Relaxed surfaces of Te3Sb3As (R3m)

Miller indices refer to the conventional cell with roughly a = 4.2 Å, c = 42.7 Å. A slab's termination, or an adsorbate's site, needn't be the most stable one. Unless it was free, the lattice is the bulk crystal's, which may come from another functional.

A (0001) slab (1 As, 3 Sb and 3 Te atoms), relaxed in r2SCAN with the first 3 atoms held:
7
Lattice="4.2312 0 0 -2.1156 3.6644 0 0 0 25.8713" pbc="T T F"
Te 2.116 1.221 10.9
Sb 0 0 12.898
Te 0 2.443 14.636
Te 0 0 7.16
Sb 0 2.443 8.871
Sb 2.116 1.221 17.372
As 0 0 18.703

A (11-20) slab (5 As, 15 Sb and 15 Te atoms), relaxed in r2SCAN:
35
Lattice="7.3287 0 0 2.4429 14.2016 0 0 0 22.7425" pbc="T T F"
Te 4.995 3.565 7.012
Te 4.778 10.663 7.02
Te 7.315 0.008 7.138
Sb 2.556 2.32 7.122
Sb 7.255 11.852 7.224
Sb 7.508 6.435 7.589
As 2.254 8.053 7.722
Sb 6.223 1.841 9.036
Te 1.212 3.919 9.098
Sb 3.512 12.23 9.069
Te 3.627 0.06 9.214
Te 8.555 10.22 9.203
Sb 3.72 6.353 9.339
As 6.089 7.769 9.414
Te 7.333 0.039 11.371
Sb 2.656 2.021 11.371
Te 4.851 3.842 11.371
Sb 7.349 6.417 11.371
As 2.526 7.636 11.371
Te 4.888 10.572 11.371
Sb 7.074 12.379 11.371
As 6.089 7.769 13.329
Sb 3.72 6.353 13.403
Te 3.627 0.06 13.528
Te 8.555 10.22 13.539
Te 1.212 3.919 13.645
Sb 6.223 1.841 13.707
Sb 3.512 12.23 13.673
As 2.254 8.053 15.02
Sb 7.508 6.435 15.154
Sb 7.255 11.852 15.519
Te 7.315 0.008 15.604
Sb 2.556 2.32 15.621
Te 4.995 3.565 15.73
Te 4.778 10.663 15.722

A (0001) slab (1 As, 3 Sb and 3 Te atoms), relaxed in r2SCAN with the first 3 atoms held:
7
Lattice="4.2312 0 0 -2.1156 3.6644 0 0 0 25.7276" pbc="T T F"
Te 2.116 1.221 11.092
Sb 0 0 12.809
Te 0 2.443 14.852
Sb 0 0 7.2
As 0 2.443 8.553
Sb 2.116 1.221 16.866
Te 0 0 18.583

A (1 0 -1 10) slab (4 As, 12 Sb and 12 Te atoms), relaxed in r2SCAN with the first 10 atoms held:
28
Lattice="4.2312 0 0 0 18.7318 0 0 0 24.668" pbc="T T F"
Te 0 4.431 10.788
Sb 2.116 2.317 10.995
Te 0 0.006 11.372
Sb 2.116 16.392 11.778
Te 0 14.294 11.972
Sb 0 9.705 12.696
As 2.116 11.518 12.748
Te 2.116 6.82 13.566
Sb 0 4.706 13.773
Te 2.116 2.395 14.15
As 2.116 6.645 7.67
Sb 0 4.905 7.828
Te 2.116 1.839 8.098
Sb 0 18.423 8.445
Te 2.116 16.202 8.833
Te 2.116 11.723 9.018
Sb 0 13.62 8.954
As 0 9.235 10.041
Sb 2.116 7.475 10.195
As 0 14.003 14.844
Sb 0 18.584 14.774
Te 2.116 16.579 15.019
Sb 2.116 12.327 15.251
Sb 2.116 7.574 16.37
Te 0 9.53 16.351
Te 0 4.941 16.715
Sb 2.116 2.746 17.135
Te 0 0.59 17.498

A (10-14) slab (8 As, 24 Sb and 24 Te atoms), relaxed in r2SCAN with the first 22 atoms held:
56
Lattice="8.4625 0 0 0 15.0185 0 0 0 28.1401" pbc="T T F"
Sb 2.116 4.952 11.454
Sb 6.347 4.952 11.454
As 0 6.617 12.172
As 4.231 6.617 12.172
Te 2.116 9.483 12.478
Te 6.347 9.483 12.478
Sb 0 11.504 13.075
Sb 4.231 11.504 13.075
Te 2.116 13.834 13.565
Te 6.347 13.834 13.565
Sb 0 1.102 14.07
Sb 4.231 1.102 14.07
Te 2.116 3.142 14.66
Te 6.347 3.142 14.66
Sb 0 6.144 14.919
Sb 4.231 6.144 14.919
As 2.116 7.81 15.638
As 6.347 7.81 15.638
Te 0 10.675 15.943
Te 4.231 10.675 15.943
Sb 2.116 12.697 16.54
Sb 6.347 12.697 16.54
Sb 0 13.83 7.162
Te 2.204 0.472 7.628
Te 6.259 0.472 7.628
Sb 0 3.47 8.398
Sb 4.231 3.572 8.351
As 2.097 5.217 8.83
As 6.366 5.217 8.83
Te 0 8.125 8.918
Te 4.231 8.095 8.947
Sb 2.13 9.913 9.598
Sb 6.332 9.913 9.598
Te 0 12.703 9.84
Te 4.231 12.642 10.165
Sb 2.167 14.863 10.411
Sb 6.296 14.863 10.411
Te 4.231 2.047 10.899
Te 0 2.07 10.964
Te 4.231 -0.001 17.127
Te 0 0.056 17.09
Sb 2.02 2.504 17.625
Sb 6.442 2.504 17.625
Te 0 4.449 18.215
Te 4.231 4.437 18.249
Sb 2.102 7.651 18.281
Sb 6.361 7.651 18.281
As 4.231 9.294 18.574
As 0 9.363 18.573
Te 2.15 12.096 19.504
Te 6.312 12.096 19.504
Sb 0 13.901 19.883
Sb 4.231 14.308 19.977
Te 2.109 1.5 20.625
Te 6.353 1.5 20.625
Sb 4.231 3.285 20.93
